Relaxed structures from a DFT study of CO adsorbed on Ir(111) precovered with 3.9 C per nm²

They can include metastable forms and reference structures, such as a clean host or a free molecule. Learned potentials proposed many of the starting structures, and made any amorphous part.

A slab (C5Ir96O), relaxed in rev-vdW-DF2 with the first 64 atoms held:
102
Lattice="10.9144 0 0 -5.4572 9.4522 0 0 0 27.5" pbc="T T F"
Ir 1.364 0.788 6
Ir 4.093 0.788 6
Ir 6.822 0.788 6
Ir 9.55 0.788 6
Ir 0 3.151 6
Ir 2.729 3.151 6
Ir 5.457 3.151 6
Ir 8.186 3.151 6
Ir -1.364 5.514 6
Ir 1.364 5.514 6
Ir 4.093 5.514 6
Ir 6.822 5.514 6
Ir -2.729 7.877 6
Ir 0 7.877 6
Ir 2.729 7.877 6
Ir 5.457 7.877 6
Ir 0 0 8.228
Ir 2.729 0 8.228
Ir 5.457 0 8.228
Ir 8.186 0 8.228
Ir -1.364 2.363 8.228
Ir 1.364 2.363 8.228
Ir 4.093 2.363 8.228
Ir 6.822 2.363 8.228
Ir -2.729 4.726 8.228
Ir 0 4.726 8.228
Ir 2.729 4.726 8.228
Ir 5.457 4.726 8.228
Ir -4.093 7.089 8.228
Ir -1.364 7.089 8.228
Ir 1.364 7.089 8.228
Ir 4.093 7.089 8.228
Ir 0 1.575 10.456
Ir 2.729 1.575 10.456
Ir 5.457 1.575 10.456
Ir 8.186 1.575 10.456
Ir -1.364 3.938 10.456
Ir 1.364 3.938 10.456
Ir 4.093 3.938 10.456
Ir 6.822 3.938 10.456
Ir -2.729 6.301 10.456
Ir 0 6.301 10.456
Ir 2.729 6.301 10.456
Ir 5.457 6.301 10.456
Ir -4.093 8.665 10.456
Ir -1.364 8.665 10.456
Ir 1.364 8.665 10.456
Ir 4.093 8.665 10.456
Ir 1.364 0.788 12.684
Ir 4.093 0.788 12.684
Ir 6.822 0.788 12.684
Ir 9.55 0.788 12.684
Ir 0 3.151 12.684
Ir 2.729 3.151 12.684
Ir 5.457 3.151 12.684
Ir 8.186 3.151 12.684
Ir -1.364 5.514 12.684
Ir 1.364 5.514 12.684
Ir 4.093 5.514 12.684
Ir 6.822 5.514 12.684
Ir -2.729 7.877 12.684
Ir 0 7.877 12.684
Ir 2.729 7.877 12.684
Ir 5.457 7.877 12.684
Ir 2.735 0 14.904
Ir 1.365 2.362 14.872
Ir 4.096 2.357 14.904
Ir 6.823 2.353 14.872
Ir 9.549 2.359 14.906
Ir -2.717 4.72 14.908
Ir 0.003 4.729 14.906
Ir 2.737 4.725 14.908
Ir 5.46 4.726 14.9
Ir -4.091 7.088 14.9
Ir -1.355 7.093 14.872
Ir 1.368 7.097 14.92
Ir 4.088 7.092 14.871
Ir -5.452 9.446 14.908
Ir 0.019 9.441 14.928
Ir 2.724 9.446 14.92
Ir 8.252 1.555 17.149
Ir -1.351 3.931 17.059
Ir 4.103 3.933 17.053
Ir 0.051 6.255 17.149
Ir -4.084 8.658 17.053
Ir -0.034 1.544 17.16
Ir 2.784 1.543 17.161
Ir 5.411 1.558 17.154
Ir 1.375 3.984 17.16
Ir 6.831 3.989 17.154
Ir -2.768 6.267 17.154
Ir 2.702 6.255 17.154
Ir 5.518 6.266 17.155
Ir -1.372 8.713 17.154
Ir 4.119 8.71 17.154
Ir 1.373 8.66 17.322
C 1.377 2.356 18.227
C 6.836 2.363 18.213
C -1.357 7.077 18.213
C 4.114 7.077 18.218
C 1.386 8.652 19.165
O 1.392 8.648 20.318

A slab (C5Ir96O), relaxed in rev-vdW-DF2 with the first 64 atoms held:
102
Lattice="10.9144 0 0 -5.4572 9.4522 0 0 0 27.5" pbc="T T F"
Ir 1.364 0.788 6
Ir 4.093 0.788 6
Ir 6.822 0.788 6
Ir 9.55 0.788 6
Ir 0 3.151 6
Ir 2.729 3.151 6
Ir 5.457 3.151 6
Ir 8.186 3.151 6
Ir -1.364 5.514 6
Ir 1.364 5.514 6
Ir 4.093 5.514 6
Ir 6.822 5.514 6
Ir -2.729 7.877 6
Ir 0 7.877 6
Ir 2.729 7.877 6
Ir 5.457 7.877 6
Ir 0 0 8.228
Ir 2.729 0 8.228
Ir 5.457 0 8.228
Ir 8.186 0 8.228
Ir -1.364 2.363 8.228
Ir 1.364 2.363 8.228
Ir 4.093 2.363 8.228
Ir 6.822 2.363 8.228
Ir -2.729 4.726 8.228
Ir 0 4.726 8.228
Ir 2.729 4.726 8.228
Ir 5.457 4.726 8.228
Ir -4.093 7.089 8.228
Ir -1.364 7.089 8.228
Ir 1.364 7.089 8.228
Ir 4.093 7.089 8.228
Ir 0 1.575 10.456
Ir 2.729 1.575 10.456
Ir 5.457 1.575 10.456
Ir 8.186 1.575 10.456
Ir -1.364 3.938 10.456
Ir 1.364 3.938 10.456
Ir 4.093 3.938 10.456
Ir 6.822 3.938 10.456
Ir -2.729 6.301 10.456
Ir 0 6.301 10.456
Ir 2.729 6.301 10.456
Ir 5.457 6.301 10.456
Ir -4.093 8.665 10.456
Ir -1.364 8.665 10.456
Ir 1.364 8.665 10.456
Ir 4.093 8.665 10.456
Ir 1.364 0.788 12.684
Ir 4.093 0.788 12.684
Ir 6.822 0.788 12.684
Ir 9.55 0.788 12.684
Ir 0 3.151 12.684
Ir 2.729 3.151 12.684
Ir 5.457 3.151 12.684
Ir 8.186 3.151 12.684
Ir -1.364 5.514 12.684
Ir 1.364 5.514 12.684
Ir 4.093 5.514 12.684
Ir 6.822 5.514 12.684
Ir -2.729 7.877 12.684
Ir 0 7.877 12.684
Ir 2.729 7.877 12.684
Ir 5.457 7.877 12.684
Ir 0.009 0.004 14.862
Ir 8.193 0.006 14.895
Ir 1.394 2.346 14.94
Ir 4.095 2.362 14.919
Ir 6.819 2.36 14.865
Ir 9.552 2.354 14.9
Ir -2.714 4.718 14.922
Ir 0.009 4.729 14.9
Ir 2.73 4.716 14.862
Ir 5.455 4.714 14.899
Ir -4.084 7.097 14.899
Ir -1.363 7.093 14.865
Ir 1.363 7.08 14.895
Ir 4.111 7.079 14.923
Ir 0.008 9.447 14.924
Ir -2.727 9.451 14.918
Ir 8.226 1.552 17.132
Ir -1.322 3.914 17.071
Ir 4.134 3.935 17.124
Ir 0.04 6.278 17.132
Ir 5.508 6.272 17.074
Ir -4.069 8.631 17.124
Ir 1.412 8.637 17.068
Ir 5.435 1.541 17.161
Ir -0.008 1.632 17.157
Ir 1.311 3.917 17.157
Ir 6.828 3.994 17.166
Ir -2.773 6.268 17.166
Ir 2.734 6.359 17.159
Ir 4.046 8.631 17.159
Ir -1.346 8.701 17.161
Ir 2.77 1.551 17.334
C 6.845 2.356 18.219
C 2.742 4.725 18.211
C -1.346 7.073 18.219
C -5.45 9.441 18.211
C 2.783 1.544 19.18
O 2.791 1.539 20.333

A slab (C4Ir96), relaxed in rev-vdW-DF2 with the first 64 atoms held:
100
Lattice="10.9144 0 0 -5.4572 9.4522 0 0 0 27.5" pbc="T T F"
Ir 1.364 0.788 6
Ir 4.093 0.788 6
Ir 6.822 0.788 6
Ir 9.55 0.788 6
Ir 0 3.151 6
Ir 2.729 3.151 6
Ir 5.457 3.151 6
Ir 8.186 3.151 6
Ir -1.364 5.514 6
Ir 1.364 5.514 6
Ir 4.093 5.514 6
Ir 6.822 5.514 6
Ir -2.729 7.877 6
Ir 0 7.877 6
Ir 2.729 7.877 6
Ir 5.457 7.877 6
Ir 0 0 8.228
Ir 2.729 0 8.228
Ir 5.457 0 8.228
Ir 8.186 0 8.228
Ir -1.364 2.363 8.228
Ir 1.364 2.363 8.228
Ir 4.093 2.363 8.228
Ir 6.822 2.363 8.228
Ir -2.729 4.726 8.228
Ir 0 4.726 8.228
Ir 2.729 4.726 8.228
Ir 5.457 4.726 8.228
Ir -4.093 7.089 8.228
Ir -1.364 7.089 8.228
Ir 1.364 7.089 8.228
Ir 4.093 7.089 8.228
Ir 0 1.575 10.456
Ir 2.729 1.575 10.456
Ir 5.457 1.575 10.456
Ir 8.186 1.575 10.456
Ir -1.364 3.938 10.456
Ir 1.364 3.938 10.456
Ir 4.093 3.938 10.456
Ir 6.822 3.938 10.456
Ir -2.729 6.301 10.456
Ir 0 6.301 10.456
Ir 2.729 6.301 10.456
Ir 5.457 6.301 10.456
Ir -4.093 8.665 10.456
Ir -1.364 8.665 10.456
Ir 1.364 8.665 10.456
Ir 4.093 8.665 10.456
Ir 1.364 0.788 12.684
Ir 4.093 0.788 12.684
Ir 6.822 0.788 12.684
Ir 9.55 0.788 12.684
Ir 0 3.151 12.684
Ir 2.729 3.151 12.684
Ir 5.457 3.151 12.684
Ir 8.186 3.151 12.684
Ir -1.364 5.514 12.684
Ir 1.364 5.514 12.684
Ir 4.093 5.514 12.684
Ir 6.822 5.514 12.684
Ir -2.729 7.877 12.684
Ir 0 7.877 12.684
Ir 2.729 7.877 12.684
Ir 5.457 7.877 12.684
Ir 8.195 0.005 14.901
Ir 1.38 2.354 14.926
Ir 4.102 2.368 14.901
Ir 6.824 2.361 14.867
Ir 9.55 2.353 14.901
Ir -2.713 4.717 14.926
Ir 0.009 4.731 14.901
Ir 2.731 4.724 14.867
Ir 5.458 4.716 14.9
Ir -4.084 7.094 14.9
Ir -1.362 7.088 14.867
Ir 1.365 7.079 14.901
Ir 4.109 7.08 14.926
Ir -2.729 9.442 14.901
Ir 0.015 9.443 14.926
Ir -5.455 9.451 14.867
Ir 2.774 1.549 17.074
Ir 8.222 1.554 17.137
Ir -1.319 3.912 17.074
Ir 4.129 3.918 17.137
Ir 0.036 6.281 17.137
Ir 5.503 6.275 17.074
Ir -4.057 8.644 17.137
Ir 1.41 8.638 17.074
Ir 5.411 1.544 17.168
Ir 0.004 1.63 17.169
Ir 1.319 3.907 17.169
Ir 6.826 3.994 17.169
Ir -2.774 6.27 17.169
Ir 2.733 6.356 17.169
Ir 4.047 8.633 17.169
Ir -1.36 8.72 17.168
C 6.838 2.354 18.218
C 2.745 4.717 18.22
C -1.348 7.08 18.218
C -5.441 9.443 18.22
